Relaxed structures: W(110) on B2O3(01−11) (trigonal boria structure)

The metal film is strained to fit the substrate, and the learned potential PET-MAD placed it. DFT then relaxed the substrate's upper half and the film's two nearest planes, with the rest of the film rigid.

The substrate's slab alone (36 B and 54 O atoms), relaxed in r2SCAN+rVV10:
90
Lattice="4.3238 0 0 0 18.0681 0 0 0 29.2313" pbc="T T F"
O 1.772 1.654 5.5
O 3.934 10.688 5.5
O 3.866 8.329 5.776
O 1.704 17.363 5.776
B 2.353 0.506 5.929
B 0.191 9.541 5.929
O 0.318 3.383 6.043
O 2.48 12.417 6.043
B 4.155 4.572 6.436
O 2.79 4.724 6.381
B 1.993 13.606 6.436
O 0.628 13.758 6.381
B 1.212 2.461 6.46
B 3.374 11.495 6.46
O 3.462 0.568 6.755
O 0.629 5.652 6.752
B 2.002 5.764 6.763
O 1.3 9.602 6.755
O 2.791 14.687 6.752
B 4.164 14.798 6.763
B 3.601 7.736 6.985
B 1.44 16.77 6.985
O 2.503 6.954 7.182
O 0.341 15.988 7.182
O 1.518 2.213 7.79
O 3.68 11.248 7.79
B 3.154 0.044 7.981
B 0.992 9.078 7.981
O 4.272 8.184 8.108
O 2.111 17.218 8.108
O 4.181 3.432 8.932
O 2.019 12.466 8.932
B 0.929 2.578 8.971
B 3.091 11.612 8.971
O 3.858 0.453 9.068
O 1.696 9.487 9.068
O 2.488 4.891 9.532
O 0.327 13.925 9.532
B 3.524 4.095 9.93
O 0.635 6.233 9.938
B 1.362 13.129 9.93
O 2.797 15.267 9.938
B 1.998 6.078 9.995
B 4.16 15.112 9.995
O 1.509 2.162 10.153
O 3.671 11.196 10.153
O 2.796 7.152 10.309
B 4.161 7.3 10.263
O 0.634 16.186 10.309
B 1.999 16.334 10.263
B 3.556 0.202 10.393
B 1.395 9.236 10.393
O 0.342 8.461 10.788
O 2.504 17.495 10.788
O 3.861 3.875 11.239
O 1.699 12.909 11.239
B 0.947 1.74 11.34
B 3.108 10.774 11.34
O 4.216 0.865 11.387
O 2.054 9.899 11.387
O 2.131 5.208 12.191
O 4.293 14.242 12.191
B 3.163 4.301 12.323
B 1.001 13.335 12.323
O 1.529 2.121 12.519
O 3.691 11.155 12.519
O 0.35 6.427 13.112
O 2.512 15.461 13.112
B 1.452 5.652 13.313
B 3.614 14.686 13.313
O 3.465 3.777 13.55
B 4.172 7.614 13.538
O 2.799 7.727 13.546
O 1.303 12.811 13.55
B 2.01 16.648 13.538
O 0.637 16.761 13.546
B 1.219 1.88 13.849
B 3.381 10.915 13.849
O 0.636 8.65 13.934
B 2 8.806 13.871
O 2.798 17.684 13.934
B 4.162 17.84 13.871
O 0.325 0.96 14.269
O 2.487 9.994 14.269
B 2.356 3.842 14.373
B 0.194 12.876 14.373
O 1.708 5.054 14.521
O 3.87 14.088 14.521
O 1.773 2.695 14.806
O 3.935 11.729 14.806

The strained film alone (48 W atoms), relaxed in r2SCAN+rVV10:
48
Lattice="4.3238 0 0 0 18.0681 0 0 0 29.2313" pbc="T T F"
W 1.362 0.041 16.965
W 3.523 1.547 16.965
W 1.362 3.052 16.965
W 3.523 4.558 16.965
W 1.362 6.064 16.965
W 3.523 7.569 16.965
W 1.362 9.075 16.965
W 3.524 10.581 16.965
W 1.362 12.086 16.965
W 3.523 13.592 16.965
W 1.362 15.098 16.965
W 3.523 16.603 16.965
W 3.531 0.049 19.209
W 1.369 1.554 19.209
W 3.531 3.06 19.209
W 1.369 4.566 19.209
W 3.531 6.071 19.209
W 1.369 7.577 19.209
W 3.531 9.083 19.209
W 1.369 10.588 19.209
W 3.531 12.094 19.209
W 1.369 13.6 19.209
W 3.531 15.105 19.209
W 1.369 16.611 19.209
W 1.366 0.05 21.509
W 3.528 1.555 21.509
W 1.366 3.061 21.509
W 3.528 4.567 21.509
W 1.366 6.072 21.509
W 3.528 7.578 21.509
W 1.366 9.084 21.509
W 3.528 10.589 21.509
W 1.366 12.095 21.509
W 3.528 13.601 21.509
W 1.366 15.106 21.509
W 3.528 16.612 21.509
W 3.528 0.05 23.744
W 1.366 1.555 23.744
W 3.528 3.061 23.744
W 1.366 4.566 23.744
W 3.528 6.072 23.744
W 1.366 7.578 23.744
W 3.528 9.084 23.744
W 1.366 10.589 23.744
W 3.528 12.095 23.744
W 1.366 13.601 23.744
W 3.528 15.106 23.744
W 1.366 16.612 23.744
